Relaxed structures from a DFT study of BuSH adsorbed on bare Cu2O(111)

They can include metastable forms and reference structures, such as a clean host or a free molecule. Learned potentials proposed many of the starting structures, and made any amorphous part.

A slab (C4Cu64H10O32S), relaxed in r2SCAN+rVV10 with the first 48 atoms held:
111
Lattice="11.9648 0 0 -5.9824 10.3618 0 0 0 30" pbc="T T F"
O 3.5 1.739 5
O 9.482 1.739 5
O 0.509 6.92 5
O 6.491 6.92 5
Cu -1.04 2.603 5.627
Cu 4.942 2.603 5.627
Cu -4.031 7.784 5.627
Cu 1.951 7.784 5.627
Cu 3.378 0.077 5.687
Cu 9.361 0.077 5.687
Cu 2.124 2.662 5.716
Cu 8.107 2.662 5.716
Cu 0.387 5.258 5.687
Cu 6.369 5.258 5.687
Cu -0.867 7.843 5.716
Cu 5.116 7.843 5.716
O 0.505 3.472 6.111
O 6.487 3.472 6.111
O -2.486 8.653 6.111
O 3.496 8.653 6.111
Cu -2.011 4.684 6.224
Cu 3.971 4.684 6.224
Cu -5.002 9.865 6.224
Cu 0.98 9.865 6.224
O -0.15 0.395 7.472
O 5.833 0.395 7.472
O -3.141 5.576 7.472
O 2.841 5.576 7.472
Cu 0.05 3.676 7.914
Cu 6.032 3.676 7.914
Cu -2.941 8.857 7.914
Cu 3.041 8.857 7.914
Cu 1.334 1.229 8.211
Cu 4.325 1.218 8.158
Cu 7.316 1.229 8.211
Cu 10.307 1.218 8.158
Cu -1.658 6.41 8.211
Cu 1.334 6.399 8.158
Cu 4.325 6.41 8.211
Cu 7.316 6.399 8.158
Cu 2.772 3.872 8.253
Cu 8.754 3.872 8.253
Cu -0.219 9.053 8.253
Cu 5.763 9.053 8.253
O 2.842 2.11 8.836
O 8.824 2.11 8.836
O -0.149 7.291 8.836
O 5.833 7.291 8.836
O -0.202 3.926 9.738
O -3.302 8.851 9.734
O 2.764 9.094 9.741
O 5.775 3.734 9.754
Cu 4.299 4.723 10.286
Cu -4.717 9.905 10.305
Cu 5.701 2 10.41
Cu -0.179 2.21 10.433
Cu 1.304 4.805 10.377
Cu 2.823 7.377 10.436
Cu 1.191 9.871 10.357
Cu 4.274 9.977 10.359
Cu 7.264 4.553 10.501
Cu -1.718 4.689 10.488
Cu -3.259 7.14 10.466
Cu -1.815 9.696 10.453
Cu 2.776 1.866 10.663
Cu 8.908 2.099 10.669
Cu 5.756 6.999 10.657
Cu -0.09 7.325 10.658
O -0.198 0.468 11.02
O 2.835 5.633 11.021
O 5.623 0.276 11.081
O 8.718 5.441 11.234
Cu 5.954 9.598 12.442
O 2.696 1.548 12.492
O 9.033 2.066 12.513
Cu 3.114 4.43 12.457
O 5.629 6.612 12.478
O -0.017 7.393 12.489
Cu 6.609 0.259 12.707
Cu 0.05 5.55 12.731
Cu -1.781 7.948 12.694
Cu -1.392 3.049 12.777
Cu 1.559 8.289 12.844
Cu -3.482 10.108 12.829
Cu 9.041 0.269 12.94
Cu 7.327 2.616 12.933
Cu 1.382 2.776 12.878
Cu 5.599 4.818 12.913
Cu 7.138 7.565 12.934
Cu 4.331 7.854 12.896
Cu 4.263 2.388 12.988
Cu -2.738 5.44 13.037
O 0.081 3.879 13.443
O -3.355 8.43 13.486
O 5.757 3.162 13.625
O 3.078 8.947 13.58
H -0.26 9.653 14.532
H -0.255 7.114 14.86
H -1.278 4.692 15.202
S -2.512 5.249 15.178
H -1.828 9.71 15.339
H -2.695 7.595 15.417
C -0.751 9.731 15.521
H 5.491 0.345 15.934
C -0.603 7.195 15.895
C -2.087 6.868 15.957
C -0.281 8.596 16.424
H -0.048 6.449 16.472
H 0.804 8.668 16.547
H -2.434 6.801 16.99
H -0.713 8.719 17.423

A slab (C4Cu64H10O32S), relaxed in r2SCAN+rVV10 with the first 48 atoms held:
111
Lattice="11.9648 0 0 -5.9824 10.3618 0 0 0 30" pbc="T T F"
O 3.5 1.739 5
O 9.482 1.739 5
O 0.509 6.92 5
O 6.491 6.92 5
Cu -1.04 2.603 5.627
Cu 4.942 2.603 5.627
Cu -4.031 7.784 5.627
Cu 1.951 7.784 5.627
Cu 3.378 0.077 5.687
Cu 9.361 0.077 5.687
Cu 2.124 2.662 5.716
Cu 8.107 2.662 5.716
Cu 0.387 5.258 5.687
Cu 6.369 5.258 5.687
Cu -0.867 7.843 5.716
Cu 5.116 7.843 5.716
O 0.505 3.472 6.111
O 6.487 3.472 6.111
O -2.486 8.653 6.111
O 3.496 8.653 6.111
Cu -2.011 4.684 6.224
Cu 3.971 4.684 6.224
Cu -5.002 9.865 6.224
Cu 0.98 9.865 6.224
O -0.15 0.395 7.472
O 5.833 0.395 7.472
O -3.141 5.576 7.472
O 2.841 5.576 7.472
Cu 0.05 3.676 7.914
Cu 6.032 3.676 7.914
Cu -2.941 8.857 7.914
Cu 3.041 8.857 7.914
Cu 1.334 1.229 8.211
Cu 4.325 1.218 8.158
Cu 7.316 1.229 8.211
Cu 10.307 1.218 8.158
Cu -1.658 6.41 8.211
Cu 1.334 6.399 8.158
Cu 4.325 6.41 8.211
Cu 7.316 6.399 8.158
Cu 2.772 3.872 8.253
Cu 8.754 3.872 8.253
Cu -0.219 9.053 8.253
Cu 5.763 9.053 8.253
O 2.842 2.11 8.836
O 8.824 2.11 8.836
O -0.149 7.291 8.836
O 5.833 7.291 8.836
O 5.709 3.898 9.736
O -3.255 8.946 9.746
O 2.68 9.101 9.719
O -0.161 3.676 9.758
Cu 1.277 4.713 10.31
Cu 7.303 4.671 10.309
Cu -1.76 9.917 10.284
Cu -1.64 4.535 10.449
Cu 4.226 4.797 10.383
Cu -3.16 7.207 10.381
Cu 2.697 7.389 10.421
Cu 1.205 10.001 10.391
Cu -0.19 1.965 10.475
Cu 5.689 2.193 10.457
Cu -4.742 9.764 10.486
Cu 4.206 9.865 10.458
Cu 2.807 1.851 10.662
Cu 8.686 2.163 10.657
Cu -0.237 7.02 10.659
Cu 5.637 7.286 10.664
O -3.115 5.469 11.019
O 2.722 5.658 11.037
O 5.674 0.46 11.069
O 11.723 0.253 11.195
O 2.877 1.508 12.49
O 8.547 2.241 12.488
Cu 2.503 4.488 12.503
O -0.261 6.7 12.492
O 5.421 7.301 12.504
Cu -0.652 9.618 12.489
Cu 7.826 5.549 12.604
Cu 8.498 0.388 12.689
Cu 10.289 2.793 12.79
Cu 6.993 3.179 12.841
Cu 1.069 7.932 12.824
Cu 3.868 8.259 12.764
Cu 4.184 2.753 12.889
Cu -0.025 4.921 12.918
Cu 7.12 7.871 12.935
Cu -3.107 10.075 12.916
Cu 11.255 0.22 13.008
Cu 1.361 2.433 12.972
Cu 5.434 5.509 12.951
Cu -1.81 7.581 12.983
O 2.359 9.065 13.354
O -0.109 3.251 13.601
O 5.463 3.821 13.572
O -3.272 8.418 13.619
H 6.484 1.109 14.632
H 8.921 1.882 14.909
S 11.353 0.204 15.162
H 3.16 9.759 15.336
H -0.365 1.52 15.358
H 0.9 9.957 15.443
C 6.57 0.627 15.614
C 9.678 0.145 15.924
C 8.965 1.487 15.93
H 5.572 0.61 16.057
C 7.547 1.395 16.498
H 9.551 2.201 16.517
H 7.175 2.414 16.639
H 3.844 10.131 16.938
H 7.584 0.94 17.495

A slab (C4Cu64H10O32S), relaxed in r2SCAN+rVV10 with the first 48 atoms held:
111
Lattice="11.9648 0 0 -5.9824 10.3618 0 0 0 30" pbc="T T F"
O 3.5 1.739 5
O 9.482 1.739 5
O 0.509 6.92 5
O 6.491 6.92 5
Cu -1.04 2.603 5.627
Cu 4.942 2.603 5.627
Cu -4.031 7.784 5.627
Cu 1.951 7.784 5.627
Cu 3.378 0.077 5.687
Cu 9.361 0.077 5.687
Cu 2.124 2.662 5.716
Cu 8.107 2.662 5.716
Cu 0.387 5.258 5.687
Cu 6.369 5.258 5.687
Cu -0.867 7.843 5.716
Cu 5.116 7.843 5.716
O 0.505 3.472 6.111
O 6.487 3.472 6.111
O -2.486 8.653 6.111
O 3.496 8.653 6.111
Cu -2.011 4.684 6.224
Cu 3.971 4.684 6.224
Cu -5.002 9.865 6.224
Cu 0.98 9.865 6.224
O -0.15 0.395 7.472
O 5.833 0.395 7.472
O -3.141 5.576 7.472
O 2.841 5.576 7.472
Cu 0.05 3.676 7.914
Cu 6.032 3.676 7.914
Cu -2.941 8.857 7.914
Cu 3.041 8.857 7.914
Cu 1.334 1.229 8.211
Cu 4.325 1.218 8.158
Cu 7.316 1.229 8.211
Cu 10.307 1.218 8.158
Cu -1.658 6.41 8.211
Cu 1.334 6.399 8.158
Cu 4.325 6.41 8.211
Cu 7.316 6.399 8.158
Cu 2.772 3.872 8.253
Cu 8.754 3.872 8.253
Cu -0.219 9.053 8.253
Cu 5.763 9.053 8.253
O 2.842 2.11 8.836
O 8.824 2.11 8.836
O -0.149 7.291 8.836
O 5.833 7.291 8.836
O -0.186 3.924 9.739
O -3.31 8.862 9.733
O 2.773 9.09 9.741
O 5.76 3.734 9.75
Cu 4.293 4.733 10.291
Cu -4.726 9.907 10.313
Cu 1.187 9.856 10.326
Cu 5.694 1.996 10.396
Cu -0.166 2.209 10.438
Cu 1.312 4.813 10.381
Cu 2.826 7.38 10.447
Cu -1.817 9.697 10.438
Cu 4.279 9.971 10.371
Cu 7.256 4.557 10.478
Cu -1.704 4.693 10.474
Cu -3.259 7.156 10.463
Cu 2.785 1.844 10.662
Cu 8.936 2.097 10.669
Cu 5.751 7.019 10.654
Cu -0.105 7.32 10.669
O -0.2 0.47 11.034
O 2.834 5.641 11.042
O 5.624 0.268 11.059
O 8.72 5.446 11.19
O 2.725 1.507 12.492
O 9.08 2.079 12.514
Cu 3.115 4.415 12.457
O 5.626 6.656 12.471
O -0.024 7.383 12.51
Cu 5.987 9.635 12.482
Cu 6.673 0.294 12.634
Cu -1.333 3.047 12.792
Cu 5.602 4.838 12.835
Cu 0.061 5.554 12.777
Cu -1.764 7.914 12.818
Cu 7.362 2.639 12.895
Cu 1.42 2.747 12.879
Cu 7.153 7.583 12.93
Cu 4.324 7.899 12.882
Cu 1.53 8.306 12.89
Cu -3.447 10.077 12.885
Cu 9.066 0.289 12.96
Cu 4.287 2.376 12.96
Cu -2.837 5.279 13
O 0.142 3.874 13.444
O 5.779 3.186 13.561
O -3.344 8.404 13.562
O 3.061 8.967 13.595
H 6.653 5.611 14.897
S -2.657 4.921 15.114
H 4.308 6.392 15.173
H -1.397 5.361 15.315
H -3.354 7.195 15.49
H 6.258 7.944 15.62
C 6.905 5.921 15.922
C -3.578 6.251 15.991
C 4.542 6.761 16.178
C 6.021 7.107 16.29
H 3.91 7.631 16.361
H 6.677 5.058 16.555
H 4.265 5.975 16.885
H -3.21 6.269 17.018
H 6.254 7.449 17.304

A slab (C4Cu64H10O32S), relaxed in r2SCAN+rVV10 with the first 48 atoms held:
111
Lattice="11.9648 0 0 -5.9824 10.3618 0 0 0 30" pbc="T T F"
O 3.5 1.739 5
O 9.482 1.739 5
O 0.509 6.92 5
O 6.491 6.92 5
Cu -1.04 2.603 5.627
Cu 4.942 2.603 5.627
Cu -4.031 7.784 5.627
Cu 1.951 7.784 5.627
Cu 3.378 0.077 5.687
Cu 9.361 0.077 5.687
Cu 2.124 2.662 5.716
Cu 8.107 2.662 5.716
Cu 0.387 5.258 5.687
Cu 6.369 5.258 5.687
Cu -0.867 7.843 5.716
Cu 5.116 7.843 5.716
O 0.505 3.472 6.111
O 6.487 3.472 6.111
O -2.486 8.653 6.111
O 3.496 8.653 6.111
Cu -2.011 4.684 6.224
Cu 3.971 4.684 6.224
Cu -5.002 9.865 6.224
Cu 0.98 9.865 6.224
O -0.15 0.395 7.472
O 5.833 0.395 7.472
O -3.141 5.576 7.472
O 2.841 5.576 7.472
Cu 0.05 3.676 7.914
Cu 6.032 3.676 7.914
Cu -2.941 8.857 7.914
Cu 3.041 8.857 7.914
Cu 1.334 1.229 8.211
Cu 4.325 1.218 8.158
Cu 7.316 1.229 8.211
Cu 10.307 1.218 8.158
Cu -1.658 6.41 8.211
Cu 1.334 6.399 8.158
Cu 4.325 6.41 8.211
Cu 7.316 6.399 8.158
Cu 2.772 3.872 8.253
Cu 8.754 3.872 8.253
Cu -0.219 9.053 8.253
Cu 5.763 9.053 8.253
O 2.842 2.11 8.836
O 8.824 2.11 8.836
O -0.149 7.291 8.836
O 5.833 7.291 8.836
O -0.182 3.927 9.737
O -3.316 8.862 9.731
O 2.771 9.087 9.742
O 5.761 3.74 9.752
Cu 4.288 4.734 10.288
Cu -4.727 9.913 10.312
Cu 1.188 9.857 10.335
Cu 5.693 2.003 10.4
Cu -0.166 2.212 10.435
Cu 1.316 4.811 10.384
Cu 2.824 7.376 10.449
Cu -1.823 9.697 10.444
Cu 4.276 9.973 10.368
Cu 7.258 4.566 10.47
Cu -1.697 4.692 10.478
Cu -3.261 7.155 10.462
Cu 2.8 1.852 10.663
Cu 8.932 2.102 10.669
Cu 5.744 7.012 10.658
Cu -0.117 7.33 10.665
O -0.204 0.474 11.033
O 5.622 0.273 11.056
O 2.834 5.638 11.051
O 8.725 5.442 11.189
O 2.751 1.531 12.496
O 9.071 2.089 12.515
Cu 3.158 4.428 12.472
O 5.604 6.639 12.479
O -0.058 7.405 12.502
Cu 5.968 9.621 12.466
Cu 6.651 0.317 12.643
Cu 0.026 5.573 12.743
Cu -1.813 7.941 12.744
Cu 1.431 2.767 12.847
Cu -1.352 3.078 12.769
Cu 9.053 0.294 12.947
Cu 7.362 2.654 12.921
Cu 5.625 4.848 12.919
Cu 4.306 7.887 12.887
Cu 1.512 8.318 12.854
Cu -3.46 10.1 12.871
Cu 4.312 2.388 12.992
Cu -3.014 5.317 13.034
Cu 7.115 7.578 12.954
O 0.141 3.89 13.397
O -3.38 8.422 13.531
O 5.795 3.192 13.629
O 3.043 8.969 13.574
H -1.59 7.418 15.019
H -0.732 4.949 15.234
S 8.834 5.136 15.178
H 0.063 9.254 15.181
H 8.829 3.792 15.303
H 0.814 6.847 15.284
C -1.456 5.451 15.878
C -1.225 6.952 15.944
C 0.249 7.306 16.106
C 0.47 8.812 16.099
H 1.531 9.061 16.136
H -1.818 7.391 16.752
H -1.446 4.992 16.868
H -0.032 9.292 16.942
H 0.644 6.87 17.031

The free adsorbate (C4H10S), relaxed in r2SCAN+rVV10:
15
C4H10S
C 0.21 1.9 -0.227
C 0.793 0.73 0.558
C 0.504 -0.636 -0.064
C -0.978 -0.979 -0.085
S -1.35 -2.61 -0.801
H 0.55 1.881 -1.265
H -0.881 1.881 -0.235
H 0.515 2.854 0.205
H 0.413 0.749 1.585
H 1.878 0.851 0.633
H 0.893 -0.673 -1.086
H 1.035 -1.41 0.498
H -1.535 -0.285 -0.716
H -1.407 -0.92 0.918
H -0.642 -3.333 0.082

A slab (C4Cu64H10O32S), relaxed in r2SCAN+rVV10 with the first 48 atoms held:
111
Lattice="11.9648 0 0 -5.9824 10.3618 0 0 0 30" pbc="T T F"
O 3.5 1.739 5
O 9.482 1.739 5
O 0.509 6.92 5
O 6.491 6.92 5
Cu -1.04 2.603 5.627
Cu 4.942 2.603 5.627
Cu -4.031 7.784 5.627
Cu 1.951 7.784 5.627
Cu 3.378 0.077 5.687
Cu 9.361 0.077 5.687
Cu 2.124 2.662 5.716
Cu 8.107 2.662 5.716
Cu 0.387 5.258 5.687
Cu 6.369 5.258 5.687
Cu -0.867 7.843 5.716
Cu 5.116 7.843 5.716
O 0.505 3.472 6.111
O 6.487 3.472 6.111
O -2.486 8.653 6.111
O 3.496 8.653 6.111
Cu -2.011 4.684 6.224
Cu 3.971 4.684 6.224
Cu -5.002 9.865 6.224
Cu 0.98 9.865 6.224
O -0.15 0.395 7.472
O 5.833 0.395 7.472
O -3.141 5.576 7.472
O 2.841 5.576 7.472
Cu 0.05 3.676 7.914
Cu 6.032 3.676 7.914
Cu -2.941 8.857 7.914
Cu 3.041 8.857 7.914
Cu 1.334 1.229 8.211
Cu 4.325 1.218 8.158
Cu 7.316 1.229 8.211
Cu 10.307 1.218 8.158
Cu -1.658 6.41 8.211
Cu 1.334 6.399 8.158
Cu 4.325 6.41 8.211
Cu 7.316 6.399 8.158
Cu 2.772 3.872 8.253
Cu 8.754 3.872 8.253
Cu -0.219 9.053 8.253
Cu 5.763 9.053 8.253
O 2.842 2.11 8.836
O 8.824 2.11 8.836
O -0.149 7.291 8.836
O 5.833 7.291 8.836
O -0.184 3.924 9.74
O -3.309 8.863 9.733
O 2.774 9.089 9.742
O 5.76 3.735 9.751
Cu 4.293 4.734 10.292
Cu -4.725 9.908 10.314
Cu 1.188 9.856 10.326
Cu 5.695 1.998 10.397
Cu -0.164 2.208 10.437
Cu 1.313 4.813 10.382
Cu 2.827 7.379 10.447
Cu -1.815 9.698 10.437
Cu 4.28 9.97 10.371
Cu 7.257 4.558 10.476
Cu -1.703 4.693 10.473
Cu -3.258 7.158 10.463
Cu 2.789 1.845 10.662
Cu 8.936 2.096 10.669
Cu 5.752 7.019 10.654
Cu -0.104 7.319 10.669
O -0.199 0.469 11.035
O 2.835 5.641 11.045
O 5.626 0.269 11.058
O 8.721 5.447 11.187
O 2.734 1.509 12.492
O 9.081 2.078 12.513
Cu 3.122 4.417 12.46
O 5.63 6.657 12.472
O -0.021 7.381 12.509
Cu 5.991 9.636 12.484
Cu 6.674 0.294 12.635
Cu -1.33 3.042 12.789
Cu 5.607 4.842 12.846
Cu 0.064 5.551 12.774
Cu -1.761 7.912 12.817
Cu 7.363 2.64 12.899
Cu 1.426 2.746 12.877
Cu 7.156 7.584 12.931
Cu 4.327 7.899 12.883
Cu 1.532 8.305 12.889
Cu -3.442 10.078 12.884
Cu 9.067 0.288 12.96
Cu 4.295 2.379 12.964
Cu -2.835 5.269 12.995
O 0.145 3.87 13.44
O 5.783 3.19 13.57
O -3.34 8.405 13.562
O 3.062 8.966 13.594
H 6.684 5.692 14.918
S -2.648 4.896 15.106
H 4.371 6.565 15.241
H -1.371 5.287 15.295
H -3.258 7.193 15.493
H 6.394 8.033 15.653
C 6.961 5.986 15.941
C -3.51 6.257 15.994
C 4.64 6.922 16.242
C 6.133 7.206 16.326
H 4.047 7.817 16.436
H 6.706 5.129 16.574
H 4.343 6.148 16.953
H -3.13 6.259 17.017
H 6.399 7.535 17.337

A slab (C4Cu64H10O32S), relaxed in r2SCAN+rVV10 with the first 48 atoms held:
111
Lattice="11.9648 0 0 -5.9824 10.3618 0 0 0 30" pbc="T T F"
O 3.5 1.739 5
O 9.482 1.739 5
O 0.509 6.92 5
O 6.491 6.92 5
Cu -1.04 2.603 5.627
Cu 4.942 2.603 5.627
Cu -4.031 7.784 5.627
Cu 1.951 7.784 5.627
Cu 3.378 0.077 5.687
Cu 9.361 0.077 5.687
Cu 2.124 2.662 5.716
Cu 8.107 2.662 5.716
Cu 0.387 5.258 5.687
Cu 6.369 5.258 5.687
Cu -0.867 7.843 5.716
Cu 5.116 7.843 5.716
O 0.505 3.472 6.111
O 6.487 3.472 6.111
O -2.486 8.653 6.111
O 3.496 8.653 6.111
Cu -2.011 4.684 6.224
Cu 3.971 4.684 6.224
Cu -5.002 9.865 6.224
Cu 0.98 9.865 6.224
O -0.15 0.395 7.472
O 5.833 0.395 7.472
O -3.141 5.576 7.472
O 2.841 5.576 7.472
Cu 0.05 3.676 7.914
Cu 6.032 3.676 7.914
Cu -2.941 8.857 7.914
Cu 3.041 8.857 7.914
Cu 1.334 1.229 8.211
Cu 4.325 1.218 8.158
Cu 7.316 1.229 8.211
Cu 10.307 1.218 8.158
Cu -1.658 6.41 8.211
Cu 1.334 6.399 8.158
Cu 4.325 6.41 8.211
Cu 7.316 6.399 8.158
Cu 2.772 3.872 8.253
Cu 8.754 3.872 8.253
Cu -0.219 9.053 8.253
Cu 5.763 9.053 8.253
O 2.842 2.11 8.836
O 8.824 2.11 8.836
O -0.149 7.291 8.836
O 5.833 7.291 8.836
O 5.693 3.78 9.741
O -3.269 8.915 9.736
O 2.839 9.19 9.735
O -0.152 3.878 9.752
Cu -1.739 4.669 10.299
Cu 4.252 4.798 10.323
Cu 1.24 9.908 10.334
Cu 5.689 2.046 10.395
Cu 7.201 4.6 10.439
Cu 1.322 4.817 10.38
Cu -3.291 7.182 10.395
Cu 2.87 7.483 10.447
Cu -1.776 9.773 10.426
Cu -0.11 2.174 10.477
Cu -4.688 9.86 10.462
Cu 4.355 9.987 10.456
Cu 2.854 1.962 10.662
Cu 8.982 2.251 10.666
Cu 5.762 7.184 10.665
Cu 0.038 7.405 10.667
O 2.792 5.742 11.03
O 5.682 0.316 11.059
O 8.705 5.456 11.062
O -0.126 0.458 11.174
Cu 6.788 0.694 12.545
O 2.9 1.805 12.501
O 9.189 2.509 12.496
Cu -2.062 5.764 12.497
O 5.705 7.062 12.503
O 0.274 7.576 12.506
Cu 3.212 4.785 12.604
Cu -3.168 10.324 12.704
Cu 7.335 7.893 12.761
Cu -1.466 8.089 12.831
Cu 4.381 8.304 12.825
Cu 4.441 2.731 12.933
Cu 1.556 3.001 12.912
Cu 7.458 3.024 12.881
Cu -1.215 3.409 12.908
Cu 5.687 5.25 12.865
Cu 1.702 8.662 12.938
Cu 0.059 0.311 13.021
Cu 9.15 0.739 12.999
Cu 0.29 5.788 12.981
O -3.095 8.632 13.359
O 5.891 3.591 13.562
O 0.307 4.098 13.604
O 3.192 9.419 13.63
H 5.153 0.823 14.843
H 2.678 0.919 14.875
S -0.074 0.414 15.167
H 4.997 9.791 15.328
H -4.397 9.038 15.362
H -2.072 9.216 15.696
C 2.576 0.517 15.892
C 5.102 0.63 15.923
C -4.603 9.945 15.931
H 6.024 0.12 16.207
C -2.11 10.156 16.255
H 5.082 1.603 16.419
H 2.414 1.379 16.547
H -4.894 9.693 16.952
H -2.117 9.896 17.318

A slab (C4Cu64H10O32S), relaxed in r2SCAN+rVV10 with the first 48 atoms held:
111
Lattice="11.9648 0 0 -5.9824 10.3618 0 0 0 30" pbc="T T F"
O 3.5 1.739 5
O 9.482 1.739 5
O 0.509 6.92 5
O 6.491 6.92 5
Cu -1.04 2.603 5.627
Cu 4.942 2.603 5.627
Cu -4.031 7.784 5.627
Cu 1.951 7.784 5.627
Cu 3.378 0.077 5.687
Cu 9.361 0.077 5.687
Cu 2.124 2.662 5.716
Cu 8.107 2.662 5.716
Cu 0.387 5.258 5.687
Cu 6.369 5.258 5.687
Cu -0.867 7.843 5.716
Cu 5.116 7.843 5.716
O 0.505 3.472 6.111
O 6.487 3.472 6.111
O -2.486 8.653 6.111
O 3.496 8.653 6.111
Cu -2.011 4.684 6.224
Cu 3.971 4.684 6.224
Cu -5.002 9.865 6.224
Cu 0.98 9.865 6.224
O -0.15 0.395 7.472
O 5.833 0.395 7.472
O -3.141 5.576 7.472
O 2.841 5.576 7.472
Cu 0.05 3.676 7.914
Cu 6.032 3.676 7.914
Cu -2.941 8.857 7.914
Cu 3.041 8.857 7.914
Cu 1.334 1.229 8.211
Cu 4.325 1.218 8.158
Cu 7.316 1.229 8.211
Cu 10.307 1.218 8.158
Cu -1.658 6.41 8.211
Cu 1.334 6.399 8.158
Cu 4.325 6.41 8.211
Cu 7.316 6.399 8.158
Cu 2.772 3.872 8.253
Cu 8.754 3.872 8.253
Cu -0.219 9.053 8.253
Cu 5.763 9.053 8.253
O 2.842 2.11 8.836
O 8.824 2.11 8.836
O -0.149 7.291 8.836
O 5.833 7.291 8.836
O 5.704 3.783 9.743
O -3.279 8.927 9.735
O 2.85 9.189 9.735
O -0.155 3.863 9.755
Cu -1.734 4.669 10.305
Cu 4.257 4.794 10.321
Cu 1.245 9.903 10.322
Cu 5.691 2.046 10.388
Cu 7.211 4.604 10.446
Cu 1.319 4.807 10.377
Cu -3.288 7.192 10.393
Cu 2.876 7.481 10.446
Cu -1.782 9.78 10.416
Cu -0.104 2.167 10.506
Cu -4.698 9.866 10.476
Cu 4.36 9.994 10.463
Cu 2.845 1.964 10.668
Cu 8.984 2.255 10.666
Cu 5.766 7.168 10.657
Cu 0.047 7.393 10.665
O 5.684 0.312 11.042
O 2.791 5.736 11.02
O 8.714 5.469 11.067
O -0.131 0.455 11.213
Cu 6.795 0.689 12.522
O 2.892 1.815 12.513
O 9.184 2.514 12.497
Cu -2.058 5.765 12.51
O 5.724 7.053 12.49
O 0.291 7.558 12.501
Cu 3.201 4.779 12.597
Cu 7.354 7.937 12.687
Cu 5.679 5.237 12.839
Cu -1.441 8.095 12.82
Cu 4.375 8.288 12.779
Cu -3.133 10.353 12.769
Cu 1.551 3.005 12.937
Cu 7.451 3.02 12.886
Cu -1.225 3.41 12.925
Cu 1.713 8.655 12.922
Cu 0.14 0.03 13.02
Cu 9.148 0.739 12.98
Cu 4.435 2.727 12.954
Cu 0.294 5.776 12.99
O -3.068 8.641 13.348
O 5.887 3.592 13.57
O 0.294 4.092 13.628
O 3.204 9.417 13.603
H 7.809 5.823 14.588
H 5.882 7.502 14.896
S 0.1 0.084 15.177
H -4.057 8.958 15.34
H -3.062 6.922 15.429
H 4.825 9.981 15.359
C 8.175 6.122 15.579
C 6.203 7.729 15.918
C -4.976 9.029 15.927
H 8.698 5.263 16.005
C 7.01 6.549 16.467
H 5.291 7.858 16.512
H 6.327 5.704 16.589
H -4.731 9.338 16.945
H 7.379 6.795 17.47

A slab (C4Cu64H10O32S), relaxed in r2SCAN+rVV10 with the first 48 atoms held:
111
Lattice="11.9648 0 0 -5.9824 10.3618 0 0 0 30" pbc="T T F"
O 3.5 1.739 5
O 9.482 1.739 5
O 0.509 6.92 5
O 6.491 6.92 5
Cu -1.04 2.603 5.627
Cu 4.942 2.603 5.627
Cu -4.031 7.784 5.627
Cu 1.951 7.784 5.627
Cu 3.378 0.077 5.687
Cu 9.361 0.077 5.687
Cu 2.124 2.662 5.716
Cu 8.107 2.662 5.716
Cu 0.387 5.258 5.687
Cu 6.369 5.258 5.687
Cu -0.867 7.843 5.716
Cu 5.116 7.843 5.716
O 0.505 3.472 6.111
O 6.487 3.472 6.111
O -2.486 8.653 6.111
O 3.496 8.653 6.111
Cu -2.011 4.684 6.224
Cu 3.971 4.684 6.224
Cu -5.002 9.865 6.224
Cu 0.98 9.865 6.224
O -0.15 0.395 7.472
O 5.833 0.395 7.472
O -3.141 5.576 7.472
O 2.841 5.576 7.472
Cu 0.05 3.676 7.914
Cu 6.032 3.676 7.914
Cu -2.941 8.857 7.914
Cu 3.041 8.857 7.914
Cu 1.334 1.229 8.211
Cu 4.325 1.218 8.158
Cu 7.316 1.229 8.211
Cu 10.307 1.218 8.158
Cu -1.658 6.41 8.211
Cu 1.334 6.399 8.158
Cu 4.325 6.41 8.211
Cu 7.316 6.399 8.158
Cu 2.772 3.872 8.253
Cu 8.754 3.872 8.253
Cu -0.219 9.053 8.253
Cu 5.763 9.053 8.253
O 2.842 2.11 8.836
O 8.824 2.11 8.836
O -0.149 7.291 8.836
O 5.833 7.291 8.836
O 5.694 3.791 9.74
O -3.277 8.927 9.74
O 2.858 9.17 9.736
O -0.139 3.883 9.751
Cu -1.723 4.676 10.305
Cu 4.246 4.802 10.315
Cu 1.253 9.894 10.314
Cu 5.693 2.051 10.378
Cu 7.204 4.608 10.434
Cu 1.336 4.815 10.387
Cu -3.289 7.194 10.398
Cu -1.781 9.784 10.423
Cu -0.089 2.184 10.493
Cu 2.883 7.468 10.46
Cu -4.687 9.881 10.472
Cu 4.365 9.99 10.454
Cu 2.886 1.965 10.665
Cu 8.997 2.254 10.662
Cu 5.801 7.17 10.666
Cu 0.014 7.428 10.667
O 5.695 0.316 11.028
O 8.712 5.462 11.052
O 2.796 5.733 11.065
O -0.128 0.469 11.193
Cu 6.825 0.73 12.485
O 2.978 1.837 12.507
O 9.241 2.517 12.483
Cu -2.083 5.823 12.494
O 5.78 7.041 12.505
O 0.237 7.629 12.502
Cu 3.334 4.806 12.627
Cu 2.883 0.01 12.764
Cu -1.163 3.461 12.821
Cu 7.387 7.904 12.817
Cu 4.426 8.265 12.796
Cu 9.186 0.727 12.936
Cu 1.628 3.041 12.862
Cu 7.52 3.029 12.904
Cu 5.776 5.242 12.908
Cu 0.283 5.839 12.95
Cu -1.486 8.134 12.901
Cu 1.711 8.672 12.886
Cu 0.139 0.102 13.002
Cu 4.526 2.735 12.966
O 0.365 4.137 13.535
O -3.091 8.699 13.473
O 3.225 9.401 13.541
O 5.967 3.59 13.619
H 10.428 2.032 14.839
H 9.057 4.103 15.09
S -5.668 10.241 15.137
H -4.335 10.034 15.228
H 0.908 2.213 15.376
C 0.242 1.542 15.922
C 10.778 2.053 15.881
H -0.556 4.099 15.896
C 9.274 4.059 16.164
H 10.117 1.38 16.437
C -1.303 3.481 16.404
H 8.494 3.446 16.624
H -2.778 5.072 16.557
H 0.601 1.421 16.946
H -1.065 3.501 17.474
